Relaxed crystal structures

Sr2La2Cr3MoO12 (C2/m), relaxed in r2SCAN:
{"group": "C2/m", "cell": {"a": 9.501, "b": 5.52, "c": 9.516, "beta": 108.18}, "sites": [["Sr", "4i", 0.1215, 0, 0.3658], ["La", "4i", 0.3763, 0, 0.1199], ["Cr", "2a", 0, 0, 0], ["Cr", "4i", 0.2515, 0, 0.7527], ["Mo", "2d", 0, 0.5, 0.5], ["O", "4i", 0.157, 0, 0.9061], ["O", "4i", 0.3529, 0, 0.597], ["O", "8j", 0.1066, 0.2564, 0.1364], ["O", "8j", 0.114, 0.254, 0.6444]]}

SrLaMgTaO6 (C2/m), relaxed in r2SCAN:
{"group": "C2/m", "cell": {"a": 9.771, "b": 5.629, "c": 9.759, "beta": 109.08}, "sites": [["Sr", "4i", 0.1254, 0, 0.3767], ["La", "4i", 0.3838, 0, 0.1371], ["Ta", "2a", 0, 0, 0], ["Mg", "4i", 0.2508, 0, 0.7477], ["Ta", "2d", 0, 0.5, 0.5], ["O", "4i", 0.1666, 0, 0.9234], ["O", "4i", 0.347, 0, 0.5898], ["O", "8j", 0.0972, 0.2494, 0.1405], ["O", "8j", 0.1047, 0.2581, 0.6464]]}

LaMg2ScO5 (Cmcm), relaxed in r2SCAN:
{"group": "Cmcm", "cell": {"a": 3.162, "b": 10.1, "c": 13.239}, "sites": [["Sc", "4a", 0, 0, 0], ["Mg", "8f", 0, 0.2661, 0.1069], ["La", "4c", 0, 0.5195, 0.25], ["O", "4c", 0, 0.1893, 0.25], ["O", "8f", 0, 0.3664, 0.5486], ["O", "8f", 0, 0.0986, 0.6347]]}

LaYMgHfO6 (P21), relaxed in r2SCAN:
{"group": "P2_1", "cell": {"a": 5.519, "b": 5.729, "c": 7.99, "beta": 89.43}, "sites": [["La", "2a", 0.7365, 0.047, 0], ["Y", "2a", 0.7675, 0.9382, 0.504], ["Mg", "2a", 0.7476, 0.4981, 0.7419], ["Hf", "2a", 0.2553, -0.0014, 0.741], ["O", "2a", 0.8418, 0.4707, 0.0041], ["O", "2a", 0.6215, 0.5543, 0.4997], ["O", "2a", 0.4468, 0.2996, 0.8005], ["O", "2a", 0.056, 0.7009, 0.6801], ["O", "2a", 0.9526, 0.1978, 0.6828], ["O", "2a", 0.5594, 0.806, 0.7935]]}

La2MgBeO5 (Imma), relaxed in r2SCAN:
{"group": "Imma", "cell": {"a": 5.403, "b": 14.436, "c": 5.559}, "sites": [["La", "8h", 0, 0.1226, 0.4985], ["Mg", "4a", 0, 0, 0], ["Be", "4e", 0, 0.25, 0.0601], ["O", "4c", 0.25, 0.25, 0.25], ["O", "8g", 0.25, 0.0175, 0.25], ["O", "8h", 0, 0.1525, 0.9173]]}

LaLuMgHfO6 (P21), relaxed in r2SCAN:
{"group": "P2_1", "cell": {"a": 5.47, "b": 5.695, "c": 8.002, "beta": 89.25}, "sites": [["La", "2a", 0.7354, 0.047, 0.0002], ["Lu", "2a", 0.7704, 0.9364, 0.5058], ["Mg", "2a", 0.747, 0.4972, 0.7387], ["Hf", "2a", 0.2584, -0.0019, 0.7377], ["O", "2a", 0.8407, 0.4707, 0.0063], ["O", "2a", 0.6101, 0.5612, 0.4997], ["O", "2a", 0.4479, 0.2993, 0.8017], ["O", "2a", 0.0589, 0.6973, 0.6746], ["O", "2a", 0.9525, 0.1962, 0.6773], ["O", "2a", 0.565, 0.8072, 0.7914]]}

LaYMgO4 (P4/nmm), relaxed in r2SCAN:
{"group": "P4/nmm", "origin": 2, "cell": {"a": 3.907, "c": 12.048}, "sites": [["Y", "2c", 0.25, 0.25, 0.0943], ["La", "2c", 0.25, 0.25, 0.3802], ["Mg", "2c", 0.25, 0.25, 0.7457], ["O", "2a", 0.75, 0.25, 0], ["O", "4f", 0.75, 0.25, 0.2396], ["O", "2c", 0.25, 0.25, 0.5747]]}

LaGdMgHfO6 (P21), relaxed in r2SCAN:
{"group": "P2_1", "cell": {"a": 5.554, "b": 5.745, "c": 7.998, "beta": 89.55}, "sites": [["La", "2a", 0.7375, 0.046, -0.0002], ["Gd", "2a", 0.7663, 0.9413, 0.5029], ["Mg", "2a", 0.7478, 0.4984, 0.7441], ["Hf", "2a", 0.2542, 0.9987, 0.7431], ["O", "2a", 0.8428, 0.4701, 0.0033], ["O", "2a", 0.6298, 0.5477, 0.4997], ["O", "2a", 0.4478, 0.2979, 0.8005], ["O", "2a", 0.0536, 0.7024, 0.6848], ["O", "2a", 0.9533, 0.1988, 0.6873], ["O", "2a", 0.5551, 0.8035, 0.7953]]}

La3YMg2Hf2O12 (P1), relaxed in r2SCAN:
{"group": "P1", "cell": {"a": 5.596, "b": 5.751, "c": 8.022, "alpha": 90, "beta": 89.65, "gamma": 90.23}, "sites": [["La", "1a", 0.738, 0.044, 0], ["La", "1a", 0.2622, 0.5513, 0.0011], ["Y", "1a", 0.7667, 0.9448, 0.5031], ["La", "1a", 0.2379, 0.4587, 0.4988], ["Mg", "1a", 0.7469, 0.5015, 0.7468], ["Mg", "1a", 0.25, 1.0037, 0.2541], ["Hf", "1a", 0.2512, 1.0046, 0.7451], ["Hf", "1a", 0.7465, 0.5011, 0.2535], ["O", "1a", 0.8432, 0.4698, 0.0022], ["O", "1a", 0.1551, 0.9781, 0.9968], ["O", "1a", 0.6512, 0.5555, 0.4992], ["O", "1a", 0.3746, 0.0351, 0.5013], ["O", "1a", 0.4449, 0.303, 0.7992], ["O", "1a", 0.5434, 0.7943, 0.1962], ["O", "1a", 0.0398, 0.7156, 0.6918], ["O", "1a", 0.9386, 0.2013, 0.3138], ["O", "1a", 0.9468, 0.1968, 0.6877], ["O", "1a", 0.0377, 0.7122, 0.3036], ["O", "1a", 0.5428, 0.8006, 0.7994], ["O", "1a", 0.4447, 0.3058, 0.2045]]}
